Relaxed crystal structures

Co2Ga3 (P-3m1), relaxed in r2SCAN:
{"group": "P-3m1", "cell": {"a": 4.003, "c": 4.855}, "sites": [["Co", "2d", "1/3", "2/3", 0.1361], ["Ga", "1a", 0, 0, 0], ["Ga", "2d", "1/3", "2/3", 0.6363]]}

Co2Ga3 (P-4c2), relaxed in r2SCAN:
{"group": "P-4c2", "cell": {"a": 5.66, "c": 8.424}, "sites": [["Co", "2b", 0.5, 0.5, 0.25], ["Co", "2c", 0, 0, 0], ["Co", "4i", 0, 0.5, 0.1395], ["Ga", "4e", 0.1766, 0.1766, 0.25], ["Ga", "8j", 0.3386, 0.2164, 0.5827]]}

CoGa2 (Fm-3m), relaxed in LDA:
{"group": "Fm-3m", "cell": {"a": 5.525}, "sites": [["Co", "4a", 0, 0, 0], ["Ga", "8c", 0.25, 0.25, 0.25]]}

Co5Ga8 (Pm-3m), relaxed in r2SCAN:
{"group": "Pm-3m", "cell": {"a": 5.638}, "sites": [["Co", "1a", 0, 0, 0], ["Co", "1b", 0.5, 0.5, 0.5], ["Co", "3d", 0.5, 0, 0], ["Ga", "8g", 0.2546, 0.2546, 0.2546]]}

Co2Ga2Al (P-3m1), relaxed in r2SCAN:
{"group": "P-3m1", "cell": {"a": 4.002, "c": 4.83}, "sites": [["Co", "2d", "1/3", "2/3", 0.1409], ["Al", "1a", 0, 0, 0], ["Ga", "2d", "1/3", "2/3", 0.6421]]}

Co5Ga8 (I-43m), relaxed in LDA:
{"group": "I-43m", "cell": {"a": 8.554}, "sites": [["Ga", "8c", 0.1083, 0.1083, 0.1083], ["Co", "8c", 0.8226, 0.8226, 0.8226], ["Co", "12e", 0.3552, 0, 0], ["Ga", "24g", 0.3139, 0.3139, 0.033]]}

Co2Ga3 (P4), relaxed in r2SCAN:
{"group": "P4", "cell": {"a": 6.059, "c": 5.638}, "sites": [["Co", "1a", 0, 0, 0.245], ["Co", "1b", 0.5, 0.5, -0.0169], ["Co", "4d", 0.0994, 0.302, -0.0217], ["Ga", "4d", 0.3867, 0.198, 0.2554], ["Ga", "1a", 0, 0, 0.7044], ["Ga", "4d", 0.3992, 0.2007, 0.7018]]}

Co2Ga3 (I4/mmm), relaxed in r2SCAN:
{"group": "I4/mmm", "cell": {"a": 2.741, "c": 36.617}, "sites": [["Co", "4e", 0, 0, 0.2688], ["Co", "4e", 0, 0, 0.4234], ["Ga", "4e", 0, 0, 0.0346], ["Ga", "4e", 0, 0, 0.1184], ["Ga", "4e", 0, 0, 0.1873]]}

Co2Ga3 (P4/mmm), relaxed in r2SCAN:
{"group": "P4/mmm", "cell": {"a": 2.742, "c": 36.599}, "sites": [["Co", "2h", 0.5, 0.5, 0.0765], ["Co", "2h", 0.5, 0.5, 0.2297], ["Co", "2h", 0.5, 0.5, 0.3843], ["Co", "2g", 0, 0, 0.4221], ["Ga", "2g", 0, 0, 0.0346], ["Ga", "2g", 0, 0, 0.1185], ["Ga", "2g", 0, 0, 0.1878], ["Ga", "2g", 0, 0, 0.2715], ["Ga", "2g", 0, 0, 0.3404], ["Ga", "2h", 0.5, 0.5, 0.4657]]}

CoGa4 (I4/mmm), relaxed in r2SCAN:
{"group": "I4/mmm", "cell": {"a": 2.829, "c": 19.677}, "sites": [["Co", "2a", 0, 0, 0], ["Ga", "4e", 0, 0, 0.4265], ["Ga", "4e", 0, 0, 0.2983]]}

Co2Ga3 (I4/mmm), relaxed in LDA:
{"group": "I4/mmm", "cell": {"a": 2.688, "c": 109.255}, "sites": [["Co", "4e", 0, 0, 0.0894], ["Co", "4e", 0, 0, 0.4237], ["Co", "4e", 0, 0, 0.3975], ["Co", "4e", 0, 0, 0.4746], ["Co", "4e", 0, 0, 0.3465], ["Co", "4e", 0, 0, 0.2956], ["Ga", "4e", 0, 0, 0.0115], ["Ga", "4e", 0, 0, 0.0394], ["Ga", "4e", 0, 0, 0.0622], ["Ga", "4e", 0, 0, 0.1166], ["Ga", "4e", 0, 0, 0.1394], ["Ga", "4e", 0, 0, 0.1675], ["Ga", "4e", 0, 0, 0.1902], ["Ga", "4e", 0, 0, 0.2179], ["Ga", "4e", 0, 0, 0.2409]]}

Co2Ga3 (I4/mmm), relaxed in r2SCAN:
{"group": "I4/mmm", "cell": {"a": 2.756, "c": 109.891}, "sites": [["Co", "4e", 0, 0, 0.0895], ["Co", "4e", 0, 0, 0.4233], ["Co", "4e", 0, 0, 0.3978], ["Co", "4e", 0, 0, 0.4746], ["Co", "4e", 0, 0, 0.3464], ["Co", "4e", 0, 0, 0.2954], ["Ga", "4e", 0, 0, 0.0115], ["Ga", "4e", 0, 0, 0.0393], ["Ga", "4e", 0, 0, 0.0622], ["Ga", "4e", 0, 0, 0.1168], ["Ga", "4e", 0, 0, 0.1397], ["Ga", "4e", 0, 0, 0.1675], ["Ga", "4e", 0, 0, 0.1905], ["Ga", "4e", 0, 0, 0.218], ["Ga", "4e", 0, 0, 0.2411]]}

CoGa2 (P4/mmm), relaxed in LDA:
{"group": "P4/mmm", "cell": {"a": 2.692, "c": 5.55}, "sites": [["Co", "1a", 0, 0, 0], ["Ga", "2h", 0.5, 0.5, 0.2749]]}
